Relaxed structures: In0.4375Al0.5625As0.375Sb0.625/In0.0625Al0.9375As0.3125Sb0.6875 on InAs0.6875Sb0.3125(001)

Each layer is strained to the substrate's lattice, and an alloy is one quasirandom cell.

Bulk In0.4375Al0.5625As0.375Sb0.625, strained in its (001) plane (9 Al, 6 As, 7 In and 10 Sb atoms), relaxed in r2SCAN+rVV10:
32
Lattice="8.8021 0 0 0 8.8021 0 0 0 12.0864" pbc="T T T"
Al 4.328 4.385 0.5
In 4.263 0.011 0.623
Al 0.039 4.38 0.673
Al 0.158 0.017 0.776
Sb 6.549 4.404 2.002
Sb 6.673 8.8 2.115
Sb 2.227 4.389 2.195
As 2.13 0.004 2.272
Al 2.18 2.095 3.638
Al 2.176 6.701 3.652
In 6.627 2.24 3.762
In 6.626 6.564 3.771
Sb 4.273 2.159 5.231
Sb 0.141 2.266 5.347
Sb 4.28 6.653 5.258
Sb 0.127 6.546 5.378
In 4.247 4.394 6.87
In 0.047 0.024 7.047
In 4.358 0.022 7
Al 0.188 4.389 6.954
Sb 6.667 4.312 8.326
As 6.567 0.098 8.463
As 2.146 4.398 8.489
As 2.239 0 8.587
Al 2.28 2.216 9.799
Al 2.278 6.58 9.795
Al 6.505 2.125 9.877
In 6.529 6.664 9.885
As 4.355 2.273 11.195
Sb 0.033 2.165 11.278
As 4.26 6.521 11.27
Sb 0.128 6.63 11.357

Bulk In0.0625Al0.9375As0.3125Sb0.6875, strained in its (001) plane (15 Al, 5 As, 1 In and 11 Sb atoms), relaxed in r2SCAN+rVV10:
32
Lattice="8.8021 0 0 0 8.8021 0 0 0 11.6597" pbc="T T T"
Al 0.101 0.106 0.748
Al 0.015 4.306 0.818
Al 4.392 4.406 0.918
Al 4.279 8.796 0.851
As 2.166 0.007 2.182
Sb 6.615 0.007 2.163
As 2.169 4.4 2.185
As 6.638 4.407 2.169
Al 2.203 2.203 3.458
Al 6.593 2.308 3.527
Al 2.101 6.606 3.51
Al 6.708 6.514 3.575
Sb 0.013 2.132 4.949
As 0.017 6.667 4.912
Sb 4.383 2.218 5.011
Sb 4.391 6.583 5.002
In 0.016 4.499 6.446
Al 0 8.685 6.401
Al 4.405 0.008 6.525
Al 4.39 4.389 6.551
Sb 2.161 0.001 8.006
Sb 6.645 8.801 8.013
Sb 2.248 4.39 8.095
Sb 6.559 4.392 8.101
Al 2.204 6.603 9.525
Al 2.086 2.195 9.591
Al 6.722 2.178 9.618
Al 6.598 6.618 9.557
As 0.023 2.218 11.035
Sb 4.385 2.204 11.03
Sb 0.018 6.592 11.035
Sb 4.381 6.595 11.046

A superlattice of the two layers (37 Al, 16 As, 11 In and 32 Sb atoms), relaxed in r2SCAN:
96
Lattice="8.8021 0 0 0 8.8021 0 0 0 35.633" pbc="T T T"
Al 0.076 4.526 0.546
Al 0.126 8.677 0.588
Al 4.326 4.431 0.653
In 4.297 8.771 0.701
Sb 6.633 4.443 1.99
Sb 6.741 8.762 2.1
Sb 2.16 4.439 2.213
As 2.057 8.758 2.191
Al 2.126 2.072 3.567
In 6.694 2.239 3.707
Al 2.144 6.726 3.669
In 6.661 6.563 3.799
Sb 4.279 2.151 5.118
Sb 4.281 6.66 5.235
Sb 0.158 2.259 5.353
Sb 0.136 6.552 5.425
In 4.244 4.369 6.814
In 4.358 0.047 6.958
Al 0.194 4.381 6.961
In 0.045 0.033 7.067
Sb 6.659 4.302 8.308
As 6.554 0.105 8.452
As 2.162 4.391 8.475
As 2.253 0.008 8.578
Al 2.283 2.218 9.796
Al 2.282 6.581 9.787
Al 6.504 2.123 9.87
In 6.53 6.664 9.87
As 4.356 2.275 11.182
Sb 0.033 2.16 11.279
As 4.262 6.523 11.26
Sb 0.13 6.639 11.364
Al 4.338 4.383 12.566
In 4.251 0.017 12.693
Al 0.026 4.375 12.759
Al 0.171 0.027 12.895
Sb 6.535 4.396 14.1
Sb 6.647 0.009 14.189
Sb 2.236 4.375 14.244
As 2.159 0.022 14.397
Al 2.197 6.659 15.707
Al 2.207 2.143 15.767
In 6.577 6.581 15.839
In 6.562 2.225 15.866
Sb 0.106 2.227 17.405
Sb 0.117 6.582 17.374
Sb 4.257 6.591 17.389
Sb 4.263 2.218 17.464
Al 0.052 4.416 18.947
Al 0.133 8.795 18.863
Al 4.245 8.773 18.896
Al 4.331 4.439 18.978
As 6.612 4.444 20.223
Sb 6.595 8.782 20.21
As 2.174 4.432 20.337
As 2.183 8.78 20.31
Al 2.197 2.2 21.562
Al 6.588 2.311 21.559
Al 6.679 6.52 21.674
Al 2.117 6.612 21.664
Sb 8.791 2.134 23.025
As 8.801 6.669 23.014
Sb 4.396 2.218 23.088
Sb 4.398 6.584 23.143
In 0.006 4.494 24.548
Al 8.791 8.69 24.497
Al 4.409 0.022 24.629
Al 4.394 4.375 24.658
Sb 2.16 0.005 26.102
Sb 6.642 0.004 26.117
Sb 2.247 4.385 26.2
Sb 6.555 4.386 26.214
Al 2.211 6.607 27.63
Al 2.09 2.19 27.702
Al 6.722 2.172 27.725
Al 6.592 6.622 27.657
As 0.019 2.208 29.13
Sb 4.394 2.191 29.149
Sb 0.013 6.595 29.129
Sb 4.389 6.604 29.168
Al 0.095 0.105 30.512
Al 0.008 4.301 30.558
Al 4.408 4.4 30.685
Al 4.291 8.797 30.659
As 2.155 4.391 31.9
As 2.148 0.007 31.952
Sb 6.642 0.01 31.982
As 6.665 4.392 31.954
Al 2.177 2.222 33.205
Al 2.078 6.575 33.234
Al 6.637 2.313 33.36
Al 6.759 6.497 33.369
Sb 4.351 2.284 34.74
Sb 4.367 6.518 34.657
Sb 0.067 2.204 34.818
As 0.073 6.593 34.755
